Relaxed crystal structures

NaScO2 (R-3m), relaxed in PBE0:
{"group": "R-3m", "cell": {"a": 3.155, "c": 16.249}, "sites": [["Na", "3a", 0, 0, 0], ["Sc", "3b", 0, 0, 0.5], ["O", "6c", 0, 0, 0.2342]]}

LiBO2 (I-42d), relaxed in PBE0:
{"group": "I-42d", "cell": {"a": 4.166, "c": 6.541}, "sites": [["B", "4a", 0, 0, 0], ["Li", "4b", 0, 0, 0.5], ["O", "8d", 0.158, 0.25, 0.125]]}

NaAlO2 (R-3m), relaxed in PBE0:
{"group": "R-3m", "cell": {"a": 2.862, "c": 15.885}, "sites": [["Na", "3a", 0, 0, 0], ["Al", "3b", 0, 0, 0.5], ["O", "6c", 0, 0, 0.2296]]}

MgBeO2 (I-42d), relaxed in PBE0:
{"group": "I-42d", "cell": {"a": 4.288, "c": 7.826}, "sites": [["Be", "4a", 0, 0, 0], ["Mg", "4b", 0, 0, 0.5], ["O", "8d", 0.1924, 0.25, 0.125]]}

LiBO2 (R-3m), relaxed in PBE0:
{"group": "R-3m", "cell": {"a": 2.478, "c": 13.585}, "sites": [["Li", "3a", 0, 0, 0], ["B", "3b", 0, 0, 0.5], ["O", "6c", 0, 0, 0.2323]]}
